Relaxed structures from a DFT study of an adlayer of NO on Si-terminated Mo3Si(110)

They can include metastable forms and reference structures, such as a clean host or a free molecule. Learned potentials proposed many of the starting structures, and made any amorphous part.

A slab (Mo48N18O18Si24), relaxed in rev-vdW-DF2 with the first 32 atoms held:
108
Lattice="11.9807 0 0 -3.9936 11.2955 0 0 0 22.5" pbc="T T F"
Si 5.99 0 6
Si 9.984 1.412 6
Si 1.997 2.824 6
Si 5.99 4.236 6
Si -1.997 5.648 6
Si 1.997 7.06 6
Si 5.99 8.472 6
Si -1.997 9.884 6
Mo 0.499 0.706 6.865
Mo 3.494 0.706 6.865
Mo -0.499 3.53 6.865
Mo 8.486 3.53 6.865
Mo 4.493 6.354 6.865
Mo 7.488 6.354 6.865
Mo 0.499 9.178 6.865
Mo 3.494 9.178 6.865
Mo 7.987 0.706 7.729
Mo 5.99 2.118 7.729
Mo 3.994 3.53 7.729
Mo 1.997 4.942 7.729
Mo 0 6.354 7.729
Mo -1.997 7.766 7.729
Mo 7.987 9.178 7.729
Mo 5.99 10.589 7.729
Mo 1.498 2.118 8.594
Mo 10.483 2.118 8.594
Mo 6.489 4.942 8.594
Mo 9.485 4.942 8.594
Mo 2.496 7.766 8.594
Mo 5.491 7.766 8.594
Mo -1.498 10.589 8.594
Mo 1.498 10.589 8.594
Si 4.05 1.444 9.44
Si 3.981 5.596 9.405
Si 7.981 7.035 9.411
Si 0.011 8.453 9.437
Si 7.959 11.289 9.425
Si 7.966 2.812 9.46
Si 0.005 4.234 9.458
Si 3.981 9.909 9.453
Mo -2.562 9.094 10.261
Mo 6.514 9.239 10.336
Mo 9.404 0.634 10.378
Mo 5.494 3.497 10.419
Mo 1.454 6.227 10.391
Mo -1.443 6.448 10.358
Mo 6.523 0.793 10.466
Mo 2.602 3.532 10.45
Mo 2.052 0.682 10.976
Mo -0.005 2.092 11.034
Mo 9.944 3.522 11.044
Mo 5.97 6.36 11.035
Mo 3.946 7.707 10.966
Mo -0.052 10.596 11.037
Mo 7.993 4.948 11.141
Mo 1.971 9.162 11.062
Mo 3.616 5.178 12.31
Mo 8.333 7.789 12.345
Mo 7.489 10.747 12.414
Mo 7.671 2.373 12.481
Mo 0.391 4.715 12.522
Mo -0.339 7.903 12.511
Mo 4.405 10.355 12.514
N 0.829 0.927 12.568
Mo 4.537 2.164 12.64
Si -2.048 9.861 12.649
N -0.788 3.094 12.685
Si -1.981 5.783 12.672
Si 1.994 6.97 12.748
Si 5.91 8.322 12.722
N 3.26 8.719 12.668
N 0.715 9.622 12.684
Si 9.875 1.333 12.773
Si 6.059 0.128 12.875
Si 2.198 2.842 12.933
N 5.437 5.982 12.989
N 8.311 5.787 13.077
Si 6.497 4.592 13.24
O 1.308 1.539 13.704
O 10.794 2.368 13.831
O 2.744 8.096 13.826
O 1.253 10.242 13.822
O 5.396 7.142 13.879
N -0.923 5.303 14.024
N 6.575 1.307 14.117
N 8.337 2.917 14.144
N 5.329 3.496 14.089
N 1.409 3.982 14.126
N 3.248 5.467 14.138
N 7.977 8.125 14.143
N 3.88 1.369 14.172
N 7.271 10.879 14.247
O 7.631 5.372 14.269
N -0.242 7.749 14.367
N 4.387 10.438 14.359
N -1.448 10.039 14.493
O -1.062 5.215 15.234
O 3.651 1.051 15.272
O 6.529 1.364 15.33
O 8.522 3 15.292
O 5.226 3.471 15.318
O 1.316 3.942 15.342
O 3.231 5.641 15.293
O 7.739 8.107 15.287
O -2.186 9.916 15.411
O 7.108 11.038 15.398
O -0.152 7.605 15.52
O 4.286 10.371 15.521

A slab (Mo48N18O18Si24), relaxed in rev-vdW-DF2 with the first 32 atoms held:
108
Lattice="11.9807 0 0 -3.9936 11.2955 0 0 0 22.5" pbc="T T F"
Si 5.99 0 6
Si 9.984 1.412 6
Si 1.997 2.824 6
Si 5.99 4.236 6
Si -1.997 5.648 6
Si 1.997 7.06 6
Si 5.99 8.472 6
Si -1.997 9.884 6
Mo 0.499 0.706 6.865
Mo 3.494 0.706 6.865
Mo -0.499 3.53 6.865
Mo 8.486 3.53 6.865
Mo 4.493 6.354 6.865
Mo 7.488 6.354 6.865
Mo 0.499 9.178 6.865
Mo 3.494 9.178 6.865
Mo 7.987 0.706 7.729
Mo 5.99 2.118 7.729
Mo 3.994 3.53 7.729
Mo 1.997 4.942 7.729
Mo 0 6.354 7.729
Mo -1.997 7.766 7.729
Mo 7.987 9.178 7.729
Mo 5.99 10.589 7.729
Mo 1.498 2.118 8.594
Mo 10.483 2.118 8.594
Mo 6.489 4.942 8.594
Mo 9.485 4.942 8.594
Mo 2.496 7.766 8.594
Mo 5.491 7.766 8.594
Mo -1.498 10.589 8.594
Mo 1.498 10.589 8.594
Si 4.054 1.452 9.428
Si 3.978 5.597 9.403
Si 7.984 7.043 9.415
Si 0.006 8.451 9.436
Si 7.963 11.287 9.424
Si 7.97 2.807 9.46
Si 0.006 4.231 9.463
Si 3.98 9.904 9.452
Mo -2.564 9.116 10.286
Mo 6.512 9.247 10.344
Mo 9.407 0.624 10.38
Mo 2.595 3.537 10.441
Mo 5.5 3.498 10.417
Mo 1.449 6.23 10.393
Mo -1.448 6.442 10.355
Mo 6.528 0.785 10.465
Mo 2.067 0.696 10.97
Mo 0 2.077 11.036
Mo 9.948 3.518 11.045
Mo 5.964 6.353 11.031
Mo 3.943 7.705 10.97
Mo -0.042 10.611 11.011
Mo 7.991 4.941 11.14
Mo 1.969 9.164 11.059
Mo 3.611 5.176 12.304
Mo 8.326 7.77 12.334
Mo 7.67 2.36 12.489
Mo 0.389 4.71 12.519
Mo -0.362 7.904 12.494
Mo 4.397 10.344 12.518
Mo 7.495 10.709 12.47
N 0.836 0.893 12.571
Mo 4.534 2.16 12.593
N -0.781 3.082 12.684
Si -1.986 5.771 12.672
Si 1.979 6.968 12.749
Si 5.907 8.303 12.72
N 3.247 8.715 12.673
N 0.697 9.614 12.663
Si -2.008 9.884 12.695
Si 9.876 1.322 12.768
Si 6.047 0.113 12.878
Si 2.196 2.837 12.924
N 5.43 5.972 12.987
N 8.303 5.778 13.077
Si 6.489 4.579 13.233
O 1.317 1.532 13.696
O 10.8 2.351 13.827
O 2.721 8.096 13.83
O 1.195 10.243 13.818
O 5.388 7.13 13.88
N -0.924 5.298 14.023
N 3.906 1.341 14.136
N 6.588 1.285 14.116
N 8.342 2.912 14.145
N 5.316 3.48 14.072
N 1.407 3.972 14.122
N 3.234 5.466 14.132
N 7.983 8.098 14.147
O 7.622 5.358 14.266
N -0.299 7.771 14.344
N 7.263 10.855 14.295
N 4.396 10.431 14.361
N -2.216 9.838 14.54
O -1.054 5.219 15.235
O 3.74 1.042 15.251
O 6.533 1.348 15.328
O 8.536 2.998 15.292
O 5.204 3.454 15.3
O 1.316 3.93 15.338
O 3.218 5.64 15.287
O 7.717 8.057 15.283
O -0.21 7.69 15.503
O 4.321 10.375 15.526
O -1.99 10.478 15.508
O 7.179 11.001 15.455

A slab (Mo48N19O19Si24), relaxed in rev-vdW-DF2 with the first 32 atoms held:
110
Lattice="11.9807 0 0 -3.9936 11.2955 0 0 0 22.5" pbc="T T F"
Si 5.99 0 6
Si 9.984 1.412 6
Si 1.997 2.824 6
Si 5.99 4.236 6
Si -1.997 5.648 6
Si 1.997 7.06 6
Si 5.99 8.472 6
Si -1.997 9.884 6
Mo 0.499 0.706 6.865
Mo 3.494 0.706 6.865
Mo -0.499 3.53 6.865
Mo 8.486 3.53 6.865
Mo 4.493 6.354 6.865
Mo 7.488 6.354 6.865
Mo 0.499 9.178 6.865
Mo 3.494 9.178 6.865
Mo 7.987 0.706 7.729
Mo 5.99 2.118 7.729
Mo 3.994 3.53 7.729
Mo 1.997 4.942 7.729
Mo 0 6.354 7.729
Mo -1.997 7.766 7.729
Mo 7.987 9.178 7.729
Mo 5.99 10.589 7.729
Mo 1.498 2.118 8.594
Mo 10.483 2.118 8.594
Mo 6.489 4.942 8.594
Mo 9.485 4.942 8.594
Mo 2.496 7.766 8.594
Mo 5.491 7.766 8.594
Mo -1.498 10.589 8.594
Mo 1.498 10.589 8.594
Si 4.061 1.432 9.412
Si 3.982 5.585 9.391
Si 7.983 7.038 9.421
Si -0.016 8.449 9.399
Si 3.998 9.915 9.446
Si 7.973 11.246 9.414
Si 7.953 2.795 9.469
Si -0.005 4.236 9.484
Mo 1.46 6.239 10.345
Mo -2.582 9.037 10.298
Mo 9.451 0.608 10.42
Mo 2.584 3.516 10.425
Mo 5.456 3.482 10.411
Mo 6.497 9.273 10.399
Mo 6.484 0.77 10.462
Mo -1.435 6.511 10.467
Mo 2.072 0.729 10.918
Mo 3.923 7.704 10.934
Mo -0.022 1.997 11.039
Mo 9.938 3.517 11.019
Mo 5.929 6.322 11.012
Mo 1.948 9.152 11.002
Mo -0.064 10.535 11.01
Mo 7.952 4.952 11.107
Mo 3.504 5.17 12.241
Mo 7.598 2.348 12.449
Mo 0.354 4.781 12.416
Si -2.307 10.113 12.534
Mo 4.281 10.412 12.495
N 0.755 0.533 12.562
Mo 4.468 2.157 12.605
N -0.755 3.107 12.624
Si 9.879 5.586 12.643
Mo 8.364 7.833 12.564
N 3.261 8.727 12.627
N 0.508 9.231 12.594
Si 1.752 7.025 12.739
Si 5.85 8.231 12.717
Si 5.91 0.025 12.821
Si 9.833 1.397 12.83
Si 2.063 2.719 12.85
N 5.319 5.892 12.928
N 8.188 5.8 13.1
Mo 7.078 10.543 13.063
Si 6.394 4.513 13.212
O 1.221 1.406 13.622
Mo -0.633 7.673 13.565
O 1.029 10.119 13.645
O 2.704 8.103 13.732
O 10.765 2.494 13.805
O 5.288 7.03 13.825
N 1.316 3.92 14.037
N -0.939 5.504 14.022
N 3.037 5.49 14.047
N 6.417 1.22 14.064
N 3.777 1.34 14.13
N 8.226 2.831 14.144
N 5.198 3.46 14.102
N 7.215 8.757 14.082
N -1.567 9.64 14.144
O 7.488 5.322 14.256
N 4.266 10.528 14.339
N -2.497 7.588 14.425
N 7.087 11.278 14.742
O 3.583 1.046 15.239
O 1.239 3.886 15.248
O -1.059 5.061 15.189
O 3.018 5.651 15.208
N 0.242 7.714 15.153
O 6.367 1.276 15.28
O 8.41 2.92 15.292
O 5.071 3.431 15.321
O 6.976 8.482 15.255
O -1.79 10.056 15.263
O 4.237 10.492 15.506
O 9.171 7.49 15.566
O 11.064 0.325 15.858
O 0.705 7.676 16.223

A slab (Mo48N19O19Si24), relaxed in rev-vdW-DF2 with the first 32 atoms held:
110
Lattice="11.9807 0 0 -3.9936 11.2955 0 0 0 22.5" pbc="T T F"
Si 5.99 0 6
Si 9.984 1.412 6
Si 1.997 2.824 6
Si 5.99 4.236 6
Si -1.997 5.648 6
Si 1.997 7.06 6
Si 5.99 8.472 6
Si -1.997 9.884 6
Mo 0.499 0.706 6.865
Mo 3.494 0.706 6.865
Mo -0.499 3.53 6.865
Mo 8.486 3.53 6.865
Mo 4.493 6.354 6.865
Mo 7.488 6.354 6.865
Mo 0.499 9.178 6.865
Mo 3.494 9.178 6.865
Mo 7.987 0.706 7.729
Mo 5.99 2.118 7.729
Mo 3.994 3.53 7.729
Mo 1.997 4.942 7.729
Mo 0 6.354 7.729
Mo -1.997 7.766 7.729
Mo 7.987 9.178 7.729
Mo 5.99 10.589 7.729
Mo 1.498 2.118 8.594
Mo 10.483 2.118 8.594
Mo 6.489 4.942 8.594
Mo 9.485 4.942 8.594
Mo 2.496 7.766 8.594
Mo 5.491 7.766 8.594
Mo -1.498 10.589 8.594
Mo 1.498 10.589 8.594
Si 4.065 1.434 9.439
Si 3.967 5.59 9.403
Si 7.986 7.034 9.408
Si 0.021 8.453 9.428
Si 3.981 9.913 9.435
Si 7.965 11.281 9.418
Si 7.967 2.81 9.462
Si 0.016 4.248 9.462
Mo -2.571 9.101 10.278
Mo 6.505 9.242 10.334
Mo 9.406 0.636 10.368
Mo 2.583 3.534 10.445
Mo 5.492 3.487 10.422
Mo -1.441 6.459 10.39
Mo 6.524 0.785 10.466
Mo 1.421 6.258 10.488
Mo 3.958 7.71 10.925
Mo 2.08 0.721 10.955
Mo -0.02 2.068 11.019
Mo 9.957 3.535 11.044
Mo 5.963 6.358 11.026
Mo 1.994 9.192 11.046
Mo 7.977 4.938 11.131
Mo -0.055 10.546 11.056
Mo 3.634 5.143 12.295
Mo 8.285 7.796 12.327
Mo 7.427 10.746 12.409
N 0.83 0.883 12.539
Mo 7.651 2.368 12.489
Mo 4.399 10.405 12.491
Mo 4.52 2.124 12.617
Mo -0.497 7.894 12.62
N 3.322 8.733 12.611
Si -2.096 9.965 12.612
N -0.752 3.104 12.679
Mo 0.417 4.719 12.658
Si 9.948 5.658 12.67
Si 5.863 8.33 12.704
N 0.718 9.495 12.713
Si 9.86 1.366 12.761
Si 2.064 6.951 12.803
Si 6.022 0.097 12.878
Si 2.189 2.82 12.938
N 5.434 5.984 12.979
N 8.268 5.841 13.077
Si 6.511 4.607 13.236
O 1.284 1.515 13.676
O 10.795 2.379 13.816
O 2.815 8.123 13.777
O 1.256 10.182 13.82
O 5.377 7.146 13.865
N 0.719 6.591 13.953
N 6.551 1.278 14.115
N 5.36 3.487 14.076
N -1.091 5.141 14.098
N 3.312 5.345 14.148
N 7.874 8.23 14.09
N 3.862 1.457 14.242
N 8.313 2.913 14.151
N 1.453 3.895 14.205
N 7.179 10.942 14.233
O 7.612 5.399 14.283
N -1.278 8.009 14.306
N 4.33 10.457 14.338
N -1.463 10.423 14.355
O 0.8 6.593 15.198
O 7.647 8.291 15.239
O 6.506 1.343 15.328
O 8.504 3.004 15.299
O 5.296 3.476 15.306
O -1.097 5.147 15.305
O 3.379 5.492 15.301
O -2.135 10.528 15.328
O 3.713 1.366 15.397
O 1.335 3.812 15.416
O -1.56 7.867 15.43
O 6.98 11.104 15.377
O 4.207 10.372 15.496

A slab (Mo48N19O19Si24), relaxed in rev-vdW-DF2 with the first 32 atoms held:
110
Lattice="11.9807 0 0 -3.9936 11.2955 0 0 0 22.5" pbc="T T F"
Si 5.99 0 6
Si 9.984 1.412 6
Si 1.997 2.824 6
Si 5.99 4.236 6
Si -1.997 5.648 6
Si 1.997 7.06 6
Si 5.99 8.472 6
Si -1.997 9.884 6
Mo 0.499 0.706 6.865
Mo 3.494 0.706 6.865
Mo -0.499 3.53 6.865
Mo 8.486 3.53 6.865
Mo 4.493 6.354 6.865
Mo 7.488 6.354 6.865
Mo 0.499 9.178 6.865
Mo 3.494 9.178 6.865
Mo 7.987 0.706 7.729
Mo 5.99 2.118 7.729
Mo 3.994 3.53 7.729
Mo 1.997 4.942 7.729
Mo 0 6.354 7.729
Mo -1.997 7.766 7.729
Mo 7.987 9.178 7.729
Mo 5.99 10.589 7.729
Mo 1.498 2.118 8.594
Mo 10.483 2.118 8.594
Mo 6.489 4.942 8.594
Mo 9.485 4.942 8.594
Mo 2.496 7.766 8.594
Mo 5.491 7.766 8.594
Mo -1.498 10.589 8.594
Mo 1.498 10.589 8.594
Si 4.023 1.435 9.446
Si 7.964 2.802 9.443
Si -0.007 4.288 9.448
Si 3.986 5.578 9.404
Si 8.022 7.044 9.418
Si -0.024 8.449 9.409
Si 7.981 11.275 9.403
Si 3.988 9.914 9.452
Mo 6.526 9.226 10.335
Mo 9.406 0.652 10.385
Mo 6.502 0.781 10.438
Mo 2.578 3.51 10.425
Mo 5.489 3.458 10.4
Mo 1.479 6.255 10.369
Mo -2.575 9.082 10.404
Mo -1.457 6.556 10.524
Mo 3.944 7.701 10.944
Mo 2.001 0.685 11.043
Mo -0.007 2.101 10.966
Mo 9.95 3.525 11.016
Mo 5.964 6.344 11.006
Mo 1.945 9.136 11.018
Mo -0.035 10.567 10.989
Mo 7.952 4.921 11.092
Mo 3.568 5.135 12.243
Mo 7.473 10.817 12.264
Mo 0.414 4.71 12.366
Mo 4.478 2.094 12.548
Mo 7.648 2.28 12.501
Mo 4.414 10.323 12.462
N -0.723 3.071 12.642
N 3.256 8.719 12.602
N 0.515 9.226 12.633
Si 9.951 1.429 12.731
Si 9.895 5.513 12.659
Si 5.953 8.306 12.7
Si 5.958 0.002 12.793
Si 1.876 6.929 12.782
Mo 8.497 7.916 12.805
Si -1.835 9.96 12.756
N 1.32 0.226 12.947
Si 2.065 2.595 12.887
N 5.377 5.936 12.925
N 8.199 5.831 13.075
Si 6.427 4.522 13.17
Mo -0.451 7.526 13.724
O 2.783 8.074 13.733
O 1.128 10.088 13.661
O 10.806 2.463 13.836
O 5.385 7.093 13.809
O 1.372 1.312 13.854
N 5.27 3.414 14.028
N 1.367 3.889 14.006
N -0.918 5.391 14.028
N 6.996 11.161 14.04
N 6.589 1.119 14.055
N 3.939 1.261 14.12
N 3.14 5.412 14.064
N 8.293 2.847 14.162
O 7.516 5.309 14.232
N 7.622 8.551 14.305
N 4.409 10.361 14.308
N -1.258 9.422 14.417
N -2.258 7.34 14.61
O 10.917 0.1 15.191
O 3.801 0.948 15.232
O 1.273 3.858 15.219
O -1.013 4.884 15.175
O 3.138 5.548 15.23
N 0.533 7.479 15.247
O 6.535 1.167 15.268
O 8.477 2.951 15.306
O 5.176 3.384 15.257
O 7.263 8.742 15.408
O -1.545 9.83 15.52
O 4.374 10.308 15.475
O 9.364 7.113 15.718
O 1.064 7.449 16.286

A slab (Mo48N19O19Si24), relaxed in rev-vdW-DF2 with the first 32 atoms held:
110
Lattice="11.9807 0 0 -3.9936 11.2955 0 0 0 22.5" pbc="T T F"
Si 5.99 0 6
Si 9.984 1.412 6
Si 1.997 2.824 6
Si 5.99 4.236 6
Si -1.997 5.648 6
Si 1.997 7.06 6
Si 5.99 8.472 6
Si -1.997 9.884 6
Mo 0.499 0.706 6.865
Mo 3.494 0.706 6.865
Mo -0.499 3.53 6.865
Mo 8.486 3.53 6.865
Mo 4.493 6.354 6.865
Mo 7.488 6.354 6.865
Mo 0.499 9.178 6.865
Mo 3.494 9.178 6.865
Mo 7.987 0.706 7.729
Mo 5.99 2.118 7.729
Mo 3.994 3.53 7.729
Mo 1.997 4.942 7.729
Mo 0 6.354 7.729
Mo -1.997 7.766 7.729
Mo 7.987 9.178 7.729
Mo 5.99 10.589 7.729
Mo 1.498 2.118 8.594
Mo 10.483 2.118 8.594
Mo 6.489 4.942 8.594
Mo 9.485 4.942 8.594
Mo 2.496 7.766 8.594
Mo 5.491 7.766 8.594
Mo -1.498 10.589 8.594
Mo 1.498 10.589 8.594
Si 4.066 1.456 9.431
Si 3.964 5.596 9.416
Si 7.99 7.044 9.41
Si 0.025 8.44 9.437
Si 3.982 9.908 9.44
Si 7.96 11.279 9.411
Si 7.98 2.815 9.466
Si 0.024 4.236 9.463
Mo -1.437 6.447 10.341
Mo -2.557 9.116 10.28
Mo 6.511 9.236 10.324
Mo 9.394 0.637 10.367
Mo 5.507 3.504 10.415
Mo 6.53 0.796 10.46
Mo 2.573 3.554 10.473
Mo 1.443 6.231 10.516
Mo 2.087 0.715 10.945
Mo -0.025 2.033 11.021
Mo 5.966 6.372 11.039
Mo 3.953 7.715 10.953
Mo 1.992 9.199 11.042
Mo -0.047 10.58 11.019
Mo 9.98 3.54 11.063
Mo 7.994 4.951 11.123
Mo 3.642 5.16 12.33
Mo 8.321 7.845 12.35
Mo -0.479 7.935 12.44
Mo 7.376 10.741 12.364
N 0.842 0.813 12.534
Mo 7.667 2.377 12.486
Mo 4.364 10.388 12.486
Mo 4.551 2.149 12.598
N 3.28 8.723 12.633
N -0.708 3.067 12.697
Si -1.987 5.732 12.663
Si 5.891 8.347 12.712
N 0.712 9.546 12.67
Si -2.058 9.962 12.654
Si 9.851 1.362 12.76
Mo 0.397 4.713 12.794
Si 6.014 0.104 12.879
Si 2.212 2.79 12.949
Si 1.993 6.976 12.877
N 8.298 5.872 13.038
N 5.45 6.016 12.997
Si 6.542 4.645 13.225
O 1.311 1.447 13.662
O 10.813 2.343 13.823
O 2.779 8.141 13.824
O 1.18 10.22 13.817
O 5.404 7.182 13.887
N 6.6 1.264 14.111
N 8.329 2.937 14.144
N 5.435 3.483 14.052
N -1.172 5.097 14.127
N 8.024 8.223 14.145
N 3.897 1.473 14.194
N 3.408 5.267 14.195
N 1.025 6.138 14.192
N -0.899 7.842 14.241
N 7.119 10.921 14.194
N 1.486 3.747 14.283
O 7.658 5.431 14.256
N 4.309 10.421 14.335
N -2.201 10.459 14.582
O 3.718 1.278 15.335
O 6.551 1.333 15.322
O 8.517 3.027 15.292
O 5.386 3.445 15.286
O -1.298 5.044 15.329
O 7.843 8.284 15.299
O 6.912 11.088 15.337
O 3.495 5.367 15.353
O 0.989 6.251 15.393
O -1.113 7.753 15.39
O -1.375 10.283 15.399
O 1.372 3.71 15.493
O 4.175 10.323 15.49

A slab (Mo48N20O20Si24), relaxed in rev-vdW-DF2 with the first 32 atoms held:
112
Lattice="11.9807 0 0 -3.9936 11.2955 0 0 0 22.5" pbc="T T F"
Si 5.99 0 6
Si 9.984 1.412 6
Si 1.997 2.824 6
Si 5.99 4.236 6
Si -1.997 5.648 6
Si 1.997 7.06 6
Si 5.99 8.472 6
Si -1.997 9.884 6
Mo 0.499 0.706 6.865
Mo 3.494 0.706 6.865
Mo -0.499 3.53 6.865
Mo 8.486 3.53 6.865
Mo 4.493 6.354 6.865
Mo 7.488 6.354 6.865
Mo 0.499 9.178 6.865
Mo 3.494 9.178 6.865
Mo 7.987 0.706 7.729
Mo 5.99 2.118 7.729
Mo 3.994 3.53 7.729
Mo 1.997 4.942 7.729
Mo 0 6.354 7.729
Mo -1.997 7.766 7.729
Mo 7.987 9.178 7.729
Mo 5.99 10.589 7.729
Mo 1.498 2.118 8.594
Mo 10.483 2.118 8.594
Mo 6.489 4.942 8.594
Mo 9.485 4.942 8.594
Mo 2.496 7.766 8.594
Mo 5.491 7.766 8.594
Mo -1.498 10.589 8.594
Mo 1.498 10.589 8.594
Si 3.995 1.417 9.435
Si 0.016 4.217 9.415
Si 3.979 5.617 9.412
Si 8.018 7.125 9.425
Si -0.023 8.473 9.447
Si 7.941 11.252 9.438
Si 7.98 2.774 9.456
Si 3.995 9.922 9.454
Mo 5.451 3.464 10.32
Mo 1.45 6.254 10.305
Mo 9.46 0.649 10.449
Mo 6.552 0.732 10.439
Mo 2.558 3.603 10.402
Mo -1.462 6.409 10.393
Mo -2.527 9.161 10.449
Mo 6.539 9.249 10.443
Mo 1.947 0.637 11.027
Mo -0.023 2.079 11.043
Mo 7.994 4.957 11.026
Mo 6.004 6.336 10.998
Mo 4.031 7.766 11.013
Mo 9.99 3.591 11.056
Mo 1.967 9.104 11.144
Mo 0.046 10.628 11.093
Mo 4.366 2.114 12.246
Mo 8.331 7.638 12.206
Mo -0.51 7.891 12.23
Mo 4.354 10.319 12.245
Mo 7.592 2.323 12.255
Mo 0.53 4.707 12.341
Mo 3.754 5.157 12.313
Mo 7.423 10.698 12.489
Si 2.136 6.921 12.586
Si 1.834 2.541 12.69
Si 6.17 4.411 12.713
Si 10.012 1.77 12.85
Si 5.789 8.114 12.818
N 4.572 0.163 12.967
N -1.354 4.073 12.979
Si 9.613 5.537 13.012
N 1.352 8.373 13.132
Si -1.644 10.714 13.155
Si 2.104 10.653 13.323
N -0.938 6.524 13.787
N -1.322 9.002 13.808
O 10.525 3.018 13.946
N 6.712 9.311 13.943
N 10.392 0.448 13.98
O 3.641 0.023 14.095
N 7.79 2.354 14.144
N 4.254 2.606 14.05
N 1 4.591 14.128
N 8.498 7.574 14.091
N 4.192 10.086 14.102
N 3.725 5.342 14.173
O 1.585 9.26 14.218
N -3.128 10.902 14.163
N 1.381 1.69 14.278
N 5.582 6.925 14.301
N 6.605 5.002 14.432
N 8.538 5.147 14.488
N 6.341 0.584 14.723
O -0.687 6.583 14.988
O -1.214 8.911 15.016
O 6.734 9.328 15.148
O 10.322 0.428 15.201
O 4.212 2.741 15.214
O 8.049 2.457 15.285
O 1.035 4.567 15.3
O 3.563 5.408 15.341
O 8.606 7.715 15.253
O 4.227 9.949 15.283
O 1.392 1.871 15.446
O -3.194 10.698 15.365
O 5.405 7.156 15.457
O 6.323 4.749 15.566
O 8.81 5.134 15.642
O 6.751 0.463 15.827
N 3.031 7.799 15.925
O 2.74 7.881 17.01

A slab (Mo48N20O20Si24), relaxed in rev-vdW-DF2 with the first 32 atoms held:
112
Lattice="11.9807 0 0 -3.9936 11.2955 0 0 0 22.5" pbc="T T F"
Si 5.99 0 6
Si 9.984 1.412 6
Si 1.997 2.824 6
Si 5.99 4.236 6
Si -1.997 5.648 6
Si 1.997 7.06 6
Si 5.99 8.472 6
Si -1.997 9.884 6
Mo 0.499 0.706 6.865
Mo 3.494 0.706 6.865
Mo -0.499 3.53 6.865
Mo 8.486 3.53 6.865
Mo 4.493 6.354 6.865
Mo 7.488 6.354 6.865
Mo 0.499 9.178 6.865
Mo 3.494 9.178 6.865
Mo 7.987 0.706 7.729
Mo 5.99 2.118 7.729
Mo 3.994 3.53 7.729
Mo 1.997 4.942 7.729
Mo 0 6.354 7.729
Mo -1.997 7.766 7.729
Mo 7.987 9.178 7.729
Mo 5.99 10.589 7.729
Mo 1.498 2.118 8.594
Mo 10.483 2.118 8.594
Mo 6.489 4.942 8.594
Mo 9.485 4.942 8.594
Mo 2.496 7.766 8.594
Mo 5.491 7.766 8.594
Mo -1.498 10.589 8.594
Mo 1.498 10.589 8.594
Si 0.016 0.018 9.426
Si 4.01 1.411 9.431
Si 7.999 2.816 9.387
Si -0.001 4.278 9.413
Si 3.995 5.645 9.398
Si 8.029 7.091 9.425
Si -0.006 8.462 9.442
Si 4.001 9.923 9.435
Mo 6.593 0.816 10.332
Mo 2.573 3.588 10.273
Mo 6.576 9.304 10.309
Mo 5.475 3.449 10.402
Mo 1.48 6.341 10.418
Mo -1.435 6.479 10.409
Mo 9.453 0.654 10.497
Mo -2.479 9.123 10.509
Mo 0.017 2.146 11.033
Mo 9.922 3.523 11.005
Mo 7.944 4.883 11.021
Mo 5.949 6.378 10.993
Mo 4.017 7.76 11.018
Mo 0.02 10.548 11.027
Mo 1.967 0.724 11.067
Mo 1.959 9.152 11.112
Mo 3.64 5 12.191
Mo 0.502 4.809 12.288
Mo 8.293 7.468 12.321
Mo 4.26 1.975 12.416
Mo 7.506 2.184 12.452
Mo 4.302 10.358 12.527
Mo 7.52 10.67 12.477
N 3.247 0.277 12.626
N -0.762 3.304 12.608
N 7.089 5.914 12.63
Si 5.91 0.002 12.666
Si 1.92 2.804 12.711
Si 9.879 5.506 12.667
Si 5.981 8.451 12.675
N 3.239 8.682 12.695
Si 5.927 4.221 12.802
Mo -0.253 7.748 12.785
Si 9.979 1.505 12.86
Si 2.131 6.887 12.935
Si -2.035 9.796 12.934
O 10.836 2.689 13.812
O -1.109 10.964 13.826
O 6.651 5.412 13.86
N -0.818 5.867 13.886
O 3.063 7.952 13.903
N 10.51 0.177 14.029
N 6.463 2.938 13.994
N 4.051 5.131 13.998
N 1.548 5.488 13.969
N 8.48 1.665 14.064
N -3.54 10.158 14.1
N 8.464 7.325 14.194
N -1.638 8.511 14.201
N 4.1 2.139 14.268
N 8.921 4.513 14.278
N 1.306 1.989 14.372
N 0.655 8.074 14.367
N 4.23 10.333 14.39
N 1.732 10.578 14.432
N 5.608 7.788 14.53
O 1.572 5.161 15.141
O -0.788 5.699 15.121
O 10.534 0.274 15.239
O 6.474 2.999 15.216
O 4.205 5.164 15.162
O 8.581 1.684 15.261
O -3.448 10.203 15.294
O 3.979 2.273 15.42
O 9.285 4.551 15.372
O 8.39 7.173 15.353
O -1.632 8.634 15.409
O 1.615 11.203 15.431
O 1.389 2.308 15.498
O 0.892 8.038 15.513
O 6.034 8.345 15.474
O 4.269 10.315 15.557
